Relaxed structures: Fm-3m Pd(111) on P-3m1 SrMg2Sb2(0001)

3 cells of Pd(111) on 1 of SrMg2Sb2(0001), with [11-2] along [11-20]; the film is strained by −1.2% and −1.2% in the plane and +1.4% along its normal. The learned potential PET-MAD placed the film on the substrate, for up to three pairs of terminations. DFT then relaxed up to 6 Å on each side of the interface, with the rest of the substrate held and the rest of the film rigid, and the same atoms of each slab alone.

The strained slab of Fm-3m Pd(111) alone (Pd18), relaxed in r2SCAN+rVV10:
18
Lattice="4.7136 0 0 -2.3568 4.0821 0 0 0 25.6" pbc="T T F"
Pd 3.133 0.018 7.133
Pd 0.777 1.379 7.131
Pd -1.579 2.74 7.132
Pd 4.7 0.012 9.417
Pd 2.343 1.373 9.417
Pd -0.014 2.733 9.418
Pd 1.556 0.002 11.671
Pd 3.914 1.363 11.671
Pd 1.556 2.723 11.671
Pd 0.773 1.359 13.926
Pd 3.13 2.719 13.926
Pd 0.773 4.08 13.926
Pd 2.345 1.355 16.183
Pd -0.011 2.716 16.183
Pd 2.345 4.077 16.183
Pd 3.917 1.358 18.469
Pd 1.56 2.718 18.469
Pd -0.796 4.079 18.469
